Relaxed structures from a DFT study of SiO adsorbed on Mo(321)

They can include metastable forms and reference structures, such as a clean host or a free molecule. Learned potentials proposed many of the starting structures, and made any amorphous part.

A slab (Mo66OSi), relaxed in rev-vdW-DF2 with the first 30 atoms held:
68
Lattice="9.9571 0 0 -1.9914 11.1768 0 0 0 22.5" pbc="T T F"
Mo 0 0 6
Mo 7.966 1.863 6
Mo 5.974 3.726 6
Mo 3.983 5.588 6
Mo 1.991 7.451 6
Mo 0 9.314 6
Mo 2.987 0.532 6.841
Mo 0.996 2.395 6.841
Mo 8.961 4.258 6.841
Mo 6.97 6.121 6.841
Mo 4.978 7.983 6.841
Mo 2.987 9.846 6.841
Mo 5.974 1.065 7.683
Mo 3.983 2.927 7.683
Mo 1.991 4.79 7.683
Mo 0 6.653 7.683
Mo 7.966 8.516 7.683
Mo 5.974 10.379 7.683
Mo 8.961 1.597 8.525
Mo 6.97 3.46 8.525
Mo 4.978 5.322 8.525
Mo 2.987 7.185 8.525
Mo 0.996 9.048 8.525
Mo -0.996 10.911 8.525
Mo 3.983 0.266 9.366
Mo 1.991 2.129 9.366
Mo 0 3.992 9.366
Mo 7.966 5.854 9.366
Mo 5.974 7.717 9.366
Mo 3.983 9.58 9.366
Mo 6.984 0.798 10.212
Mo 4.995 2.659 10.217
Mo 3.008 4.52 10.221
Mo 1.019 6.382 10.23
Mo -0.972 8.233 10.213
Mo 6.972 10.109 10.168
Mo 0.04 1.312 11.061
Mo 8.005 3.17 11.068
Mo 6.013 5.034 11.078
Mo 4.028 6.899 11.078
Mo 2.026 8.759 11.079
Mo 0.051 10.618 11.052
Mo 3.022 1.841 11.92
Mo 1.036 3.69 11.921
Mo -0.953 5.554 11.908
Mo 6.996 7.423 11.914
Mo 4.981 9.311 11.87
Mo 3.027 11.168 11.904
Mo 7.916 9.856 12.607
Mo 7.956 0.515 12.753
Mo 5.983 2.389 12.778
Mo 4.006 4.251 12.77
Mo 2.019 6.103 12.791
Mo 0.024 7.963 12.839
Mo 0.944 1.041 13.543
Mo 8.928 2.936 13.487
Mo 6.943 4.8 13.492
Mo 4.995 6.713 13.496
Mo 3.027 8.535 13.488
Mo 0.986 10.385 13.535
Mo 3.945 1.597 14.227
Mo 1.972 3.418 14.23
Mo -0.043 5.287 14.244
Mo 4.026 10.866 14.229
Mo 8.003 7.156 14.273
Mo 6.058 9.102 14.327
Si -1.015 9.661 14.867
O 7.7 8.759 15.68

A slab (Mo66OSi), relaxed in rev-vdW-DF2 with the first 30 atoms held:
68
Lattice="9.9571 0 0 -1.9914 11.1768 0 0 0 22.5" pbc="T T F"
Mo 0 0 6
Mo 7.966 1.863 6
Mo 5.974 3.726 6
Mo 3.983 5.588 6
Mo 1.991 7.451 6
Mo 0 9.314 6
Mo 2.987 0.532 6.841
Mo 0.996 2.395 6.841
Mo 8.961 4.258 6.841
Mo 6.97 6.121 6.841
Mo 4.978 7.983 6.841
Mo 2.987 9.846 6.841
Mo 5.974 1.065 7.683
Mo 3.983 2.927 7.683
Mo 1.991 4.79 7.683
Mo 0 6.653 7.683
Mo 7.966 8.516 7.683
Mo 5.974 10.379 7.683
Mo 8.961 1.597 8.525
Mo 6.97 3.46 8.525
Mo 4.978 5.322 8.525
Mo 2.987 7.185 8.525
Mo 0.996 9.048 8.525
Mo -0.996 10.911 8.525
Mo 3.983 0.266 9.366
Mo 1.991 2.129 9.366
Mo 0 3.992 9.366
Mo 7.966 5.854 9.366
Mo 5.974 7.717 9.366
Mo 3.983 9.58 9.366
Mo 6.988 0.796 10.214
Mo 4.998 2.659 10.211
Mo 3.004 4.516 10.218
Mo 1.014 6.379 10.229
Mo -0.971 8.233 10.21
Mo 6.975 10.107 10.174
Mo 0.044 1.323 11.06
Mo 8.011 3.175 11.066
Mo 6.015 5.032 11.078
Mo 4.018 6.899 11.07
Mo 2.032 8.764 11.074
Mo 0.053 10.628 11.076
Mo 3.024 1.826 11.931
Mo 1.031 3.686 11.912
Mo -0.954 5.565 11.917
Mo 7 7.417 11.894
Mo 5.001 9.302 11.888
Mo 3.039 11.163 11.904
Mo 7.925 9.854 12.604
Mo 7.99 0.542 12.756
Mo 5.989 2.392 12.781
Mo 3.998 4.262 12.756
Mo 2.012 6.114 12.788
Mo 0.039 7.98 12.835
Mo 8.957 2.931 13.484
Mo 6.918 4.809 13.497
Mo 4.966 6.683 13.492
Mo 2.995 8.547 13.494
Mo 0.989 10.357 13.539
Mo 0.997 1.075 13.624
Mo 4.031 1.615 14.225
Mo 1.984 3.442 14.216
Mo -0.038 5.287 14.241
Mo 6.005 9.077 14.241
Mo 4.022 10.893 14.221
Mo 7.959 7.152 14.262
Si -1.154 9.417 14.911
O -0.354 10.899 15.202
